Relaxed structures: Si0.09375Ge0.90625/ZnS0.5Se0.125Te0.375 on GaAs(110)

Each layer is strained to the substrate's lattice, and an alloy is one quasirandom cell.

A superlattice of the two layers (Ge58S16Se4Si6Te12Zn32), relaxed in r2SCAN:
128
Lattice="7.9917 0 0 0 11.302 0 0 0 31.9982" pbc="T T T"
Ge 6.018 4.314 0.931
Ge 1.965 4.315 0.992
Ge 1.929 9.943 0.977
Ge 6.06 9.937 0.997
Si 7.982 0.072 1.082
Ge 3.997 5.668 1.103
Ge 7.981 5.734 1.104
Ge 4.001 11.248 1.173
Si 0.001 1.548 2.948
Ge 3.989 1.563 3.001
Ge 6.025 2.942 2.964
Ge 1.96 2.955 3.021
Ge 3.988 7.246 2.986
Ge 0.003 7.25 3.023
Ge 1.985 8.662 3.041
Ge 6.001 8.65 3.061
Ge 0.003 0.178 4.952
Ge 3.989 0.173 5.009
Ge 1.994 4.337 5.044
Ge 5.995 4.359 4.97
Ge 0.004 5.764 4.972
Ge 3.989 5.777 4.964
Ge 1.997 10.059 5.02
Ge 5.991 10.068 5.037
Ge 0.026 1.57 6.994
Ge 3.968 1.598 6.987
Si 1.992 2.97 7.017
Ge 5.998 2.973 6.987
Ge 3.998 7.213 6.964
Ge 7.988 7.203 6.953
Ge 1.987 8.624 6.987
Ge 6.003 8.632 7.008
Ge 3.992 0.14 8.942
Ge 0.003 5.797 8.949
Si 0.005 0.172 8.971
Ge 1.99 4.364 8.973
Ge 6.001 4.384 8.983
Ge 3.992 5.786 8.955
Ge 1.963 10.065 8.958
Ge 6.029 10.068 8.991
Si 0.007 1.528 10.914
Ge 3.992 1.552 10.918
Ge 0.01 7.208 10.941
Ge 3.988 7.219 10.933
Ge 1.993 8.64 10.936
Ge 1.967 2.933 10.974
Ge 6.027 2.918 10.954
Ge 6.001 8.629 10.983
Ge 0.008 0.202 12.927
Ge 3.993 0.194 12.927
Ge 6 4.385 12.928
Ge 0.004 5.776 12.914
Ge 3.997 5.78 12.91
Ge 2 10.067 12.916
Ge 1.997 4.342 12.998
Ge 5.997 10.084 12.968
Ge 1.996 8.431 14.725
Ge 6.009 8.499 14.842
Si 1.997 2.894 14.94
Ge 5.997 2.9 14.88
Ge 0.021 1.509 15.018
Ge 3.976 1.504 14.987
Ge 4.011 7.064 14.984
Ge 7.988 7.067 14.968
Zn 4.194 11.178 16.721
S 1.978 4.14 16.817
Zn 7.973 5.569 16.843
Zn 7.835 0.039 16.918
S 6.024 4.176 16.92
Zn 4.028 5.548 16.867
S 6.038 9.717 16.884
Te 1.991 9.763 16.97
Zn 1.843 2.699 18.705
Zn 6.011 8.172 18.699
Te 4.05 1.364 18.844
S 7.929 1.378 18.897
Zn 6.136 2.893 18.935
S 4.065 6.808 18.875
S 7.94 6.806 18.869
Zn 2.004 7.965 18.86
Zn 7.978 0.098 20.854
Te 1.969 4.184 20.852
S 6.061 4.201 20.907
Zn 4.173 5.567 20.861
Zn 7.853 5.684 20.934
Te 1.921 9.638 20.86
Te 6.048 9.656 20.853
Zn 3.976 11.149 20.9
Zn 6.08 2.95 22.916
Zn 1.916 8.083 22.928
Te 4.044 1.349 22.976
Se 7.94 1.358 22.979
Se 4.048 6.838 22.974
S 7.936 6.831 22.986
Zn 1.907 2.795 23.06
Zn 6.076 8.256 23.05
S 1.949 4.201 24.916
S 6.037 4.183 24.93
Zn 7.973 5.505 24.937
S 6.079 9.651 24.923
Zn 4.196 10.982 24.946
Zn 4.01 5.413 24.988
Te 1.964 9.672 24.954
Zn 7.846 11.226 25.001
Zn 1.831 2.734 26.723
Zn 6.006 8.17 26.737
Te 4.032 1.361 26.91
S 7.926 1.376 26.879
Zn 6.129 2.903 26.907
S 4.051 6.817 26.879
S 7.935 6.824 26.882
Zn 1.991 7.993 26.921
Zn 7.973 0.04 28.824
Te 1.95 4.18 28.887
S 6.051 4.208 28.881
Zn 4.146 5.569 28.886
Te 1.913 9.614 28.939
Te 6.04 9.626 28.88
Zn 7.851 5.691 28.962
Zn 3.97 11.102 28.953
Zn 6.085 3.015 30.931
Se 7.948 1.324 30.994
Te 4.012 1.389 30.978
S 7.962 6.928 31.035
Se 4.013 6.965 30.981
Zn 1.872 2.857 31.125
Zn 1.899 8.334 31.203
Zn 6.08 8.373 31.185
